Relaxed crystal structures

CaCd3 (Pm-3m), relaxed in r2SCAN:
{"group": "Pm-3m", "cell": {"a": 4.615}, "sites": [["Ca", "1a", 0, 0, 0], ["Cd", "3c", 0, 0.5, 0.5]]}

CaCd3 (Pm-3m), relaxed in PBEsol:
{"group": "Pm-3m", "cell": {"a": 4.557}, "sites": [["Ca", "1a", 0, 0, 0], ["Cd", "3c", 0, 0.5, 0.5]]}

YCd3 (Pm-3m), relaxed in r2SCAN:
{"group": "Pm-3m", "cell": {"a": 4.56}, "sites": [["Y", "1a", 0, 0, 0], ["Cd", "3c", 0, 0.5, 0.5]]}

CaCd3 (P63/mmc), relaxed in r2SCAN:
{"group": "P6_3/mmc", "cell": {"a": 6.695, "c": 4.994}, "sites": [["Ca", "2c", "1/3", "2/3", 0.25], ["Cd", "6h", 0.843, 0.686, 0.25]]}
